Relaxed structures from a DFT study of these cases:
- Al vacancy in Pd2Al3 (P-3m1)
- interstitial Pd in Pd2Al3 (P-3m1)
- Pd on Al's site in Pd2Al3 (P-3m1)
- interstitial Al in Pd2Al3 (P-3m1)
- Pd vacancy in Pd2Al3 (P-3m1)
- Al on Pd's site in Pd2Al3 (P-3m1)

They can include metastable forms and reference structures, such as a clean host or a free molecule. Learned potentials proposed many of the starting structures, and made any amorphous part.

A periodic cell (Al109Pd72), relaxed in r2SCAN:
181
Lattice="0 0 -15.4877 12.6541 7.3058 -5.1626 0 -14.6116 -5.1626" pbc="T T T"
Pd 4.215 -9.741 -21.463
Pd 6.329 -6.088 -21.462
Pd 10.607 -6.124 -21.502
Pd 8.437 -2.437 -21.462
Pd 10.544 1.22 -21.463
Al 8.44 -7.299 -20.643
Al 10.541 -3.66 -20.643
Pd 0 -12.248 -19.798
Pd 6.328 -8.521 -19.838
Pd 8.442 -4.874 -19.841
Pd 10.544 -1.22 -19.838
Pd 10.607 6.124 -19.798
Al 0 -9.719 -18.834
Al 4.221 -9.732 -18.821
Al 2.111 -6.089 -18.823
Al 6.326 -6.091 -18.821
Al 10.526 -6.077 -18.818
Al 4.221 -2.437 -18.821
Al 8.438 -2.433 -18.821
Al 6.328 1.216 -18.823
Al 10.539 1.21 -18.821
Al 8.417 4.86 -18.834
Al 0 -12.03 -17.286
Al 2.115 -8.516 -17.317
Al 6.326 -8.522 -17.314
Al 4.216 -4.873 -17.316
Al 8.434 -4.869 -17.316
Al 6.328 -1.215 -17.316
Al 10.543 -1.217 -17.314
Al 8.433 2.426 -17.317
Al 10.418 6.015 -17.286
Pd 0 -9.715 -16.294
Pd 4.217 -9.743 -16.299
Pd 2.111 -6.086 -16.3
Pd 6.326 -6.086 -16.301
Pd 10.543 -6.087 -16.3
Pd 0 -2.451 -16.316
Pd 4.213 -2.432 -16.296
Pd 8.433 -2.435 -16.301
Pd 2.123 1.226 -16.316
Pd 6.326 1.215 -16.3
Pd 10.546 1.22 -16.299
Pd 8.414 4.858 -16.294
Al 2.113 -10.966 -15.481
Al 0 -7.306 -15.488
Al 4.219 -7.306 -15.488
Al 8.433 -7.306 -15.488
Al 6.328 -3.654 -15.485
Al 10.544 -3.651 -15.488
Al 2.113 -3.646 -15.495
Al 4.214 -0.007 -15.495
Al 8.436 -0.001 -15.488
Al 6.327 3.653 -15.488
Al 10.553 3.653 -15.481
Pd 0 -12.16 -14.66
Pd 2.111 -8.526 -14.675
Pd 6.326 -8.526 -14.674
Pd 0 -4.896 -14.682
Pd 4.217 -4.869 -14.676
Pd 8.435 -4.87 -14.68
Pd 6.325 -1.217 -14.676
Pd 10.547 -1.215 -14.674
Pd 4.24 2.448 -14.682
Pd 8.439 2.435 -14.675
Pd 10.531 6.08 -14.66
Pd 2.047 -1.182 -14.636
Al 4.216 -9.738 -13.659
Al 2.115 -6.096 -13.659
Al 6.326 -6.09 -13.661
Al 10.546 -6.089 -13.666
Al 0 -2.582 -13.689
Al 4.237 -2.446 -13.671
Al 8.437 -2.434 -13.661
Al 6.337 1.216 -13.659
Al 10.542 1.218 -13.659
Al 2.236 1.291 -13.689
Al 0 -9.73 -13.65
Al 8.426 4.865 -13.65
Al 0 0 -12.906
Al 2.111 -8.523 -12.152
Al 6.326 -8.52 -12.154
Al 4.221 -4.88 -12.154
Al 8.426 -4.865 -12.163
Al 6.337 -1.216 -12.154
Al 10.542 -1.218 -12.154
Al 8.437 2.434 -12.152
Al 0 -12.178 -12.146
Al 0 -4.892 -12.142
Al 2.236 -1.291 -12.124
Al 4.237 2.446 -12.142
Al 10.546 6.089 -12.146
Pd 10.531 -6.08 -11.153
Pd 0 -2.364 -11.177
Pd 2.047 1.182 -11.177
Pd 0 -9.74 -11.133
Pd 4.221 -9.741 -11.139
Pd 2.108 -6.086 -11.137
Pd 6.328 -6.091 -11.138
Pd 4.24 -2.448 -11.131
Pd 8.439 -2.435 -11.138
Pd 6.325 1.217 -11.137
Pd 10.547 1.215 -11.139
Pd 8.435 4.87 -11.133
Al 2.11 -10.956 -10.325
Al 0 -7.307 -10.328
Al 4.218 -7.306 -10.325
Al 8.44 -7.313 -10.332
Al 2.101 -3.653 -10.318
Al 6.327 -3.653 -10.325
Al 10.553 -3.653 -10.332
Al 4.214 0.007 -10.318
Al 8.436 0.001 -10.325
Al 6.328 3.654 -10.328
Al 10.544 3.651 -10.325
Al 0 0 -10.061
Pd 0 -12.174 -9.513
Pd 2.107 -8.521 -9.511
Pd 6.329 -8.523 -9.514
Pd 0 -4.864 -9.516
Pd 4.215 -4.871 -9.513
Pd 8.414 -4.858 -9.519
Pd 2.123 -1.226 -9.497
Pd 6.326 -1.215 -9.513
Pd 10.546 -1.22 -9.514
Pd 4.213 2.432 -9.516
Pd 8.433 2.435 -9.511
Pd 10.543 6.087 -9.513
Al 0 -9.738 -8.496
Al 4.217 -9.739 -8.498
Al 2.112 -6.088 -8.496
Al 6.317 -6.09 -8.496
Al 10.418 -6.015 -8.527
Al 0 -2.458 -8.493
Al 4.228 -2.441 -8.487
Al 8.433 -2.426 -8.496
Al 2.128 1.229 -8.493
Al 6.328 1.215 -8.496
Al 10.543 1.217 -8.498
Al 8.434 4.869 -8.496
Al 0 -12.154 -6.995
Al 2.112 -8.524 -6.991
Al 6.317 -8.522 -6.991
Al 0 -4.873 -6.991
Al 4.217 -4.872 -6.989
Al 8.417 -4.86 -6.979
Al 2.108 -1.217 -6.984
Al 6.328 -1.216 -6.989
Al 10.539 -1.21 -6.991
Al 4.221 2.437 -6.991
Al 8.438 2.433 -6.991
Al 10.526 6.077 -6.995
Pd 0 -9.747 -5.971
Pd 2.107 -6.091 -5.976
Pd 0 -2.438 -5.975
Pd 4.219 -2.436 -5.971
Pd 2.111 1.219 -5.975
Pd 6.328 1.22 -5.976
Pd 8.442 4.874 -5.971
Al 2.101 -10.959 -5.17
Al 0 -7.305 -5.16
Al 4.218 -7.305 -5.163
Al 2.11 -3.655 -5.163
Al 6.326 -3.652 -5.165
Al 0 0 -5.163
Al 4.221 0 -5.163
Al 8.435 0 -5.163
Al 6.326 3.652 -5.16
Al 10.541 3.66 -5.17
Pd 2.108 -8.525 -4.351
Pd 0 -4.872 -4.355
Pd 2.111 -1.219 -4.35
Pd 4.219 2.436 -4.355
Pd 8.437 2.437 -4.351
Pd 4.221 -4.87 -4.349
Pd 6.328 -1.22 -4.349
Al 0 -2.434 -3.341
Al 2.108 1.217 -3.341
Al 0 -4.882 -1.838
Al 2.128 -1.229 -1.832
Al 4.228 2.441 -1.838
Al 0 0 -0.264

A periodic cell (Al108Pd73), relaxed in r2SCAN:
181
Lattice="0 0 -15.4877 12.6541 7.3058 -5.1626 0 -14.6116 -5.1626" pbc="T T T"
Al 10.469 -6.044 -24.004
Pd 4.218 -9.742 -21.462
Pd 6.326 -6.085 -21.46
Pd 10.556 -6.095 -21.463
Pd 8.433 -2.435 -21.46
Pd 10.545 1.218 -21.462
Al 8.433 -7.302 -20.651
Al 10.541 -3.652 -20.651
Pd 6.328 -8.524 -19.838
Pd 8.431 -4.868 -19.833
Pd 10.545 -1.218 -19.838
Al 0 -9.735 -18.827
Al 4.219 -9.736 -18.82
Al 2.111 -6.087 -18.823
Al 6.327 -6.092 -18.821
Al 10.536 -6.083 -18.816
Al 4.218 -2.435 -18.823
Al 8.439 -2.434 -18.821
Al 6.327 1.215 -18.823
Al 10.541 1.214 -18.82
Al 8.431 4.867 -18.827
Al 0 -12.089 -17.296
Al 2.113 -8.52 -17.318
Al 6.327 -8.521 -17.315
Al 4.215 -4.872 -17.317
Al 8.436 -4.87 -17.315
Al 6.327 -1.214 -17.317
Al 10.543 -1.219 -17.315
Al 8.435 2.43 -17.318
Al 10.469 6.044 -17.296
Pd 0 -9.73 -16.297
Pd 4.221 -9.741 -16.297
Pd 2.109 -6.088 -16.3
Pd 6.325 -6.086 -16.301
Pd 10.545 -6.088 -16.3
Pd 0 -2.447 -16.312
Pd 4.223 -2.438 -16.305
Pd 8.433 -2.435 -16.301
Pd 2.119 1.223 -16.312
Pd 6.326 1.218 -16.3
Pd 10.547 1.215 -16.297
Pd 8.426 4.865 -16.297
Al 2.113 -10.958 -15.488
Al 0 -7.306 -15.488
Al 4.218 -7.306 -15.488
Al 8.433 -7.306 -15.488
Al 2.113 -3.654 -15.487
Al 6.33 -3.654 -15.481
Al 10.544 -3.65 -15.488
Al 4.221 -0.004 -15.487
Al 8.436 0 -15.488
Al 10.547 3.649 -15.488
Al 6.327 3.653 -15.488
Pd 0 -12.165 -14.663
Pd 2.109 -8.524 -14.676
Pd 6.325 -8.526 -14.674
Pd 0 -4.882 -14.678
Pd 4.221 -4.87 -14.678
Pd 8.437 -4.871 -14.678
Pd 2.098 -1.211 -14.675
Pd 6.329 -1.22 -14.678
Pd 10.546 -1.215 -14.674
Pd 4.228 2.441 -14.678
Pd 8.436 2.436 -14.676
Pd 10.535 6.082 -14.663
Al 0 -9.731 -13.653
Al 4.215 -9.739 -13.659
Al 2.113 -6.092 -13.658
Al 6.327 -6.091 -13.66
Al 10.546 -6.089 -13.666
Al 0 -2.523 -13.679
Al 4.224 -2.438 -13.664
Al 8.438 -2.434 -13.66
Al 6.332 1.216 -13.658
Al 10.542 1.219 -13.659
Al 2.185 1.261 -13.679
Al 8.427 4.865 -13.653
Pd 0 0 -12.906
Al 2.111 -8.525 -12.152
Al 6.327 -8.52 -12.154
Al 4.219 -4.876 -12.155
Al 8.427 -4.865 -12.16
Al 6.332 -1.216 -12.155
Al 10.542 -1.219 -12.154
Al 8.438 2.434 -12.152
Al 0 -12.178 -12.147
Al 0 -4.877 -12.149
Al 2.185 -1.261 -12.134
Al 4.224 2.438 -12.149
Al 10.546 6.089 -12.147
Pd 0 -9.742 -11.135
Pd 4.221 -9.741 -11.138
Pd 2.107 -6.091 -11.135
Pd 6.328 -6.088 -11.137
Pd 10.535 -6.082 -11.15
Pd 0 -2.422 -11.138
Pd 4.228 -2.441 -11.134
Pd 8.436 -2.436 -11.137
Pd 2.098 1.211 -11.138
Pd 6.329 1.22 -11.135
Pd 10.546 1.215 -11.138
Pd 8.437 4.871 -11.135
Al 2.111 -10.956 -10.325
Al 0 -7.309 -10.332
Al 4.218 -7.306 -10.325
Al 8.433 -7.309 -10.324
Al 2.107 -3.657 -10.326
Al 6.327 -3.653 -10.325
Al 10.547 -3.649 -10.324
Al 4.221 0.004 -10.326
Al 8.436 0 -10.325
Al 6.33 3.654 -10.332
Al 10.544 3.65 -10.325
Al 0 0 -10.203
Pd 0 -12.176 -9.513
Pd 2.108 -8.521 -9.512
Pd 6.326 -8.526 -9.516
Pd 0 -4.876 -9.508
Pd 4.218 -4.87 -9.513
Pd 8.426 -4.865 -9.516
Pd 2.119 -1.223 -9.501
Pd 6.326 -1.218 -9.513
Pd 10.547 -1.215 -9.516
Pd 4.223 2.438 -9.508
Pd 8.433 2.435 -9.512
Pd 10.545 6.088 -9.513
Al 0 -9.741 -8.498
Al 4.216 -9.74 -8.498
Al 2.112 -6.087 -8.496
Al 6.322 -6.09 -8.495
Al 0 -2.445 -8.491
Al 4.227 -2.441 -8.49
Al 8.435 -2.43 -8.495
Al 2.118 1.223 -8.491
Al 6.327 1.214 -8.496
Al 10.543 1.219 -8.498
Al 8.436 4.87 -8.498
Al 0 -12.167 -6.997
Al 2.112 -8.525 -6.992
Al 6.322 -8.522 -6.993
Al 0 -4.871 -6.99
Al 4.216 -4.872 -6.99
Al 8.431 -4.867 -6.986
Al 2.108 -1.217 -6.984
Al 6.327 -1.215 -6.99
Al 10.541 -1.214 -6.993
Al 4.218 2.435 -6.99
Al 8.439 2.434 -6.992
Al 10.536 6.083 -6.997
Pd 0 -9.736 -5.98
Pd 2.108 -6.091 -5.976
Pd 0 -2.436 -5.975
Pd 4.217 -2.435 -5.972
Pd 2.109 1.218 -5.975
Pd 6.329 1.22 -5.976
Pd 8.431 4.868 -5.98
Al 2.107 -10.955 -5.162
Al 0 -7.303 -5.155
Al 4.218 -7.306 -5.163
Al 2.111 -3.656 -5.163
Al 6.325 -3.651 -5.17
Al 0 0 -5.163
Al 4.221 0 -5.163
Al 8.436 0 -5.163
Al 6.325 3.651 -5.155
Al 10.541 3.652 -5.162
Pd 2.107 -8.521 -4.353
Pd 0 -4.869 -4.353
Pd 2.109 -1.218 -4.35
Pd 4.217 2.435 -4.353
Pd 8.433 2.435 -4.353
Pd 0 -12.189 -4.35
Pd 4.221 -4.871 -4.349
Pd 6.329 -1.22 -4.349
Pd 10.556 6.095 -4.35
Al 0 -2.434 -3.341
Al 2.108 1.217 -3.341
Al 0 -4.881 -1.835
Al 2.118 -1.223 -1.834
Al 4.227 2.441 -1.835
Al 0 0 -0.122

A periodic cell (Al107Pd72), relaxed in r2SCAN:
179
Lattice="0 0 -15.4877 12.6541 7.3058 -5.1626 0 -14.6116 -5.1626" pbc="T T T"
Al 10.579 -6.108 -24.002
Pd 4.211 -9.754 -21.462
Pd 6.325 -6.091 -21.459
Pd 10.548 -6.09 -21.46
Pd 8.437 -2.432 -21.459
Pd 10.553 1.23 -21.462
Al 8.435 -7.307 -20.652
Al 10.545 -3.652 -20.652
Pd 6.323 -8.528 -19.839
Pd 8.435 -4.87 -19.837
Pd 10.547 -1.212 -19.839
Al 0 -9.778 -18.83
Al 4.211 -9.746 -18.82
Al 2.105 -6.091 -18.82
Al 6.323 -6.089 -18.821
Al 10.544 -6.088 -18.821
Al 4.205 -2.428 -18.822
Al 8.435 -2.432 -18.821
Al 6.328 1.223 -18.82
Al 10.546 1.226 -18.82
Al 8.468 4.889 -18.83
Al 0 -12.187 -17.319
Al 2.105 -8.52 -17.317
Al 6.323 -8.523 -17.317
Al 4.211 -4.865 -17.318
Al 8.435 -4.87 -17.315
Al 6.319 -1.214 -17.318
Al 10.542 -1.215 -17.317
Al 8.431 2.437 -17.317
Al 10.554 6.093 -17.319
Pd 0 -9.743 -16.301
Pd 4.217 -9.738 -16.297
Pd 2.102 -6.076 -16.299
Pd 6.323 -6.084 -16.299
Pd 10.544 -6.088 -16.299
Pd 0 -2.419 -16.305
Pd 4.224 -2.439 -16.309
Pd 8.431 -2.434 -16.299
Pd 2.095 1.21 -16.305
Pd 6.313 1.218 -16.299
Pd 10.542 1.217 -16.297
Pd 8.437 4.871 -16.301
Al 2.109 -10.957 -15.49
Al 0 -7.304 -15.494
Al 4.213 -7.297 -15.488
Al 8.435 -7.305 -15.486
Al 6.325 -3.652 -15.482
Al 10.544 -3.652 -15.486
Al 2.096 -3.631 -15.488
Al 4.193 0 -15.488
Al 8.426 0 -15.488
Al 6.325 3.652 -15.494
Al 10.544 3.652 -15.49
Pd 0 -12.175 -14.676
Pd 2.107 -8.518 -14.677
Pd 6.325 -8.521 -14.679
Pd 0 -4.878 -14.667
Pd 4.211 -4.858 -14.676
Pd 8.437 -4.871 -14.674
Pd 2.095 -1.21 -14.67
Pd 6.313 -1.218 -14.676
Pd 10.542 -1.217 -14.679
Pd 4.224 2.439 -14.667
Pd 8.431 2.434 -14.677
Pd 10.544 6.088 -14.676
Al 0 -9.739 -13.661
Al 4.219 -9.737 -13.659
Al 2.108 -6.08 -13.657
Al 6.326 -6.083 -13.658
Al 10.554 -6.093 -13.656
Al 0 -2.396 -13.677
Al 4.186 -2.417 -13.667
Al 8.431 -2.437 -13.658
Al 2.075 1.198 -13.677
Al 6.319 1.214 -13.657
Al 10.542 1.215 -13.659
Al 8.435 4.87 -13.661
Al 0 -12.175 -12.155
Al 2.112 -8.521 -12.154
Al 6.335 -8.52 -12.156
Al 0 -4.856 -12.153
Al 4.223 -4.869 -12.155
Al 2.1 -1.213 -12.156
Al 6.328 -1.223 -12.155
Al 10.546 -1.226 -12.156
Al 4.205 2.428 -12.153
Al 8.435 2.432 -12.154
Al 10.544 6.088 -12.155
Al 8.468 -4.889 -12.146
Pd 0 -9.74 -11.139
Pd 4.224 -9.74 -11.136
Pd 2.112 -6.089 -11.134
Pd 6.341 -6.088 -11.137
Pd 10.559 -6.096 -11.142
Pd 0 -2.432 -11.135
Pd 4.217 -2.435 -11.139
Pd 8.443 -2.448 -11.137
Pd 2.106 1.216 -11.135
Pd 6.329 1.215 -11.134
Pd 10.547 1.212 -11.136
Pd 8.435 4.87 -11.139
Al 2.11 -10.958 -10.323
Al 0 -7.306 -10.325
Al 4.229 -7.306 -10.325
Al 8.462 -7.306 -10.325
Al 2.11 -3.653 -10.327
Al 6.329 -3.654 -10.331
Al 10.558 -3.675 -10.325
Al 0 0 -10.31
Al 4.219 -0.001 -10.327
Al 8.441 -0.009 -10.325
Al 6.327 3.653 -10.325
Al 10.545 3.652 -10.323
Pd 0 -12.18 -9.515
Pd 2.112 -8.523 -9.516
Pd 6.341 -8.524 -9.514
Pd 0 -4.872 -9.512
Pd 4.224 -4.872 -9.514
Pd 8.43 -4.867 -9.504
Pd 2.11 -1.218 -9.513
Pd 6.331 -1.222 -9.514
Pd 10.553 -1.23 -9.514
Pd 4.219 2.436 -9.512
Pd 8.437 2.432 -9.516
Pd 10.548 6.09 -9.515
Al 0 -9.756 -8.497
Al 4.223 -9.743 -8.495
Al 2.112 -6.091 -8.496
Al 6.335 -6.091 -8.494
Al 0 -2.437 -8.496
Al 4.219 -2.436 -8.498
Al 8.443 -2.441 -8.494
Al 2.11 1.218 -8.496
Al 6.331 1.217 -8.496
Al 10.549 1.214 -8.495
Al 8.449 4.878 -8.497
Al 0 -12.216 -6.973
Al 2.108 -8.532 -6.993
Al 6.326 -8.529 -6.992
Al 0 -4.872 -6.99
Al 4.219 -4.874 -6.992
Al 8.449 -4.878 -6.991
Al 2.11 -1.218 -6.992
Al 6.331 -1.217 -6.992
Al 10.549 -1.214 -6.992
Al 4.219 2.436 -6.99
Al 8.443 2.441 -6.993
Al 10.579 6.108 -6.973
Pd 0 -9.734 -5.984
Pd 2.107 -6.093 -5.974
Pd 0 -2.436 -5.974
Pd 4.219 -2.436 -5.976
Pd 2.11 1.218 -5.974
Pd 6.331 1.222 -5.974
Pd 8.43 4.867 -5.984
Al 2.096 -10.981 -5.163
Al 0 -7.308 -5.156
Al 4.213 -7.315 -5.163
Al 2.109 -3.654 -5.16
Al 6.327 -3.653 -5.163
Al 0 0 -5.177
Al 4.219 0.001 -5.16
Al 8.441 0.009 -5.163
Al 6.329 3.654 -5.156
Al 10.558 3.675 -5.163
Pd 2.102 -8.535 -4.351
Pd 4.217 -4.873 -4.354
Pd 2.106 -1.216 -4.353
Pd 6.329 -1.215 -4.354
Pd 8.443 2.448 -4.351
Pd 0 -12.193 -4.345
Pd 0 -4.869 -4.349
Pd 4.217 2.435 -4.349
Pd 10.559 6.096 -4.345
Al 0 -2.425 -3.331
Al 2.1 1.213 -3.331
Al 0 -4.833 -1.82
Al 2.075 -1.198 -1.81
Al 4.186 2.417 -1.82

A periodic cell (Al107Pd72), relaxed in r2SCAN:
179
Lattice="0 0 -15.4877 12.6541 7.3058 -5.1626 0 -14.6116 -5.1626" pbc="T T T"
Al 10.645 -6.031 -23.943
Al 10.544 -8.499 -22.484
Pd 4.217 -9.742 -21.464
Pd 8.437 -9.737 -21.461
Pd 6.331 -6.089 -21.461
Pd 8.44 -2.437 -21.46
Pd 10.548 1.215 -21.461
Pd 10.497 -6.116 -21.44
Al 10.583 -3.675 -20.741
Al 0 -14.608 -20.635
Al 2.106 -10.961 -20.635
Al 8.438 -7.305 -20.635
Pd 4.216 -12.173 -19.841
Pd 6.324 -8.525 -19.837
Pd 8.433 -4.861 -19.833
Pd 10.535 -1.22 -19.833
Al 2.01 -13.337 -18.781
Al 0 -9.856 -18.781
Al 4.216 -9.742 -18.818
Al 2.11 -6.097 -18.82
Al 6.331 -6.085 -18.822
Al 10.559 -6.08 -18.831
Al 4.22 -2.434 -18.821
Al 8.441 -2.438 -18.823
Al 6.327 1.216 -18.821
Al 10.544 1.212 -18.822
Al 8.444 4.874 -18.82
Al 2.087 -8.535 -17.322
Al 6.324 -8.525 -17.316
Al 10.547 -8.52 -17.318
Al 4.215 -4.872 -17.316
Al 8.44 -4.87 -17.318
Al 6.328 -1.218 -17.316
Al 10.547 -1.221 -17.318
Al 8.436 2.438 -17.316
Pd 0 -9.686 -16.277
Pd 4.214 -9.743 -16.297
Pd 2.106 -6.091 -16.298
Pd 6.325 -6.087 -16.299
Pd 10.546 -6.088 -16.303
Pd 0 -2.434 -16.301
Pd 4.221 -2.437 -16.299
Pd 8.436 -2.436 -16.296
Pd 2.119 1.212 -16.303
Pd 6.329 1.216 -16.299
Pd 10.543 1.219 -16.299
Al 0 -14.568 -15.579
Al 2.071 -10.981 -15.579
Al 6.322 -10.959 -15.491
Al 0 -7.308 -15.473
Al 4.216 -7.31 -15.491
Al 8.437 -7.305 -15.493
Al 2.109 -3.652 -15.488
Al 6.326 -3.652 -15.485
Al 10.546 -3.653 -15.488
Al 4.212 0.004 -15.462
Al 8.435 0 -15.485
Al 6.326 3.653 -15.488
Al 10.548 3.657 -15.491
Pd 0 -12.176 -14.677
Pd 4.221 -12.166 -14.67
Pd 2.119 -8.526 -14.67
Pd 6.33 -8.522 -14.677
Pd 0 -4.867 -14.675
Pd 4.217 -4.872 -14.676
Pd 8.436 -4.871 -14.675
Pd 2.105 -1.217 -14.678
Pd 6.326 -1.217 -14.676
Pd 10.546 -1.217 -14.675
Pd 8.437 2.437 -14.676
Pd 10.552 6.081 -14.67
Al 2.096 -13.386 -13.668
Al 0 -9.757 -13.668
Al 4.213 -9.744 -13.66
Al 8.434 -9.74 -13.658
Al 2.11 -6.094 -13.659
Al 6.327 -6.09 -13.658
Al 10.547 -6.087 -13.661
Al 0 -2.433 -13.655
Al 4.21 -2.432 -13.658
Al 8.436 -2.435 -13.657
Al 6.32 1.223 -13.658
Al 10.547 1.218 -13.658
Al 8.441 4.873 -13.659
Al 0 -12.176 -12.168
Al 4.214 -12.176 -12.155
Al 2.107 -8.527 -12.155
Al 6.326 -8.524 -12.153
Al 10.543 -8.521 -12.151
Al 0 -4.867 -12.153
Al 4.218 -4.867 -12.154
Al 8.437 -4.873 -12.151
Al 2.11 -1.193 -12.159
Al 6.327 -1.218 -12.153
Al 10.548 -1.217 -12.151
Al 4.197 2.422 -12.159
Al 8.433 2.434 -12.154
Pd 0 -9.742 -11.14
Pd 4.218 -9.741 -11.133
Pd 2.111 -6.087 -11.137
Pd 6.325 -6.09 -11.136
Pd 10.535 -6.094 -11.14
Pd 0 -2.431 -11.135
Pd 4.217 -2.431 -11.136
Pd 8.437 -2.436 -11.138
Pd 2.157 1.19 -11.115
Pd 6.323 1.216 -11.136
Pd 10.545 1.22 -11.136
Pd 8.436 4.869 -11.137
Al 2.108 -10.959 -10.325
Al 0 -7.307 -10.33
Al 4.219 -7.306 -10.323
Al 8.442 -7.302 -10.299
Al 6.328 -3.653 -10.326
Al 10.548 -3.655 -10.31
Al 2.106 -3.649 -10.328
Al 4.216 0.001 -10.31
Al 8.437 -0.001 -10.326
Al 10.545 3.652 -10.323
Pd 0 -12.176 -9.522
Pd 2.108 -8.523 -9.513
Pd 6.328 -8.523 -9.513
Pd 0 -4.874 -9.514
Pd 4.217 -4.869 -9.513
Pd 8.438 -4.867 -9.516
Pd 2.102 -1.225 -9.508
Pd 6.33 -1.219 -9.512
Pd 10.543 -1.221 -9.516
Pd 8.434 2.435 -9.513
Pd 10.544 6.089 -9.513
Al 2.107 -13.393 -8.498
Al 0 -9.743 -8.498
Al 4.218 -9.741 -8.495
Al 2.107 -6.087 -8.496
Al 6.334 -6.083 -8.495
Al 0 -2.429 -8.498
Al 4.213 -2.433 -8.497
Al 8.438 -2.437 -8.493
Al 6.323 1.221 -8.497
Al 10.544 1.209 -8.495
Al 0 -12.176 -7.004
Al 2.106 -8.523 -6.989
Al 6.327 -8.524 -6.991
Al 0 -4.869 -6.991
Al 4.221 -4.872 -6.991
Al 8.457 -4.883 -6.997
Al 2.107 -1.215 -6.993
Al 6.33 -1.219 -6.991
Al 10.567 -1.229 -6.997
Al 8.439 2.434 -6.991
Pd 0 -9.729 -5.978
Pd 2.109 -6.085 -5.974
Pd 0 -2.435 -5.971
Pd 4.218 -2.437 -5.974
Pd 2.108 1.218 -5.978
Pd 6.329 1.219 -5.974
Pd 8.433 4.869 -5.974
Al 4.217 -7.307 -5.163
Al 2.109 -3.654 -5.16
Al 6.332 -3.653 -5.166
Al 0 0.001 -5.162
Al 4.217 0 -5.167
Al 8.438 -0.004 -5.166
Al 6.328 3.653 -5.16
Al 10.545 3.654 -5.163
Al 0 -7.313 -5.136
Pd 0 -12.176 -4.445
Pd 2.111 -8.527 -4.353
Pd 0 -4.872 -4.351
Pd 4.22 -4.871 -4.351
Pd 2.11 -1.217 -4.35
Pd 6.324 -1.216 -4.351
Pd 4.218 2.434 -4.35
Pd 8.437 2.434 -4.351
Pd 10.549 6.089 -4.353
Al 0 -2.436 -3.332
Al 0 -4.87 -1.828
Al 2.111 -1.215 -1.826
Al 4.217 2.432 -1.826
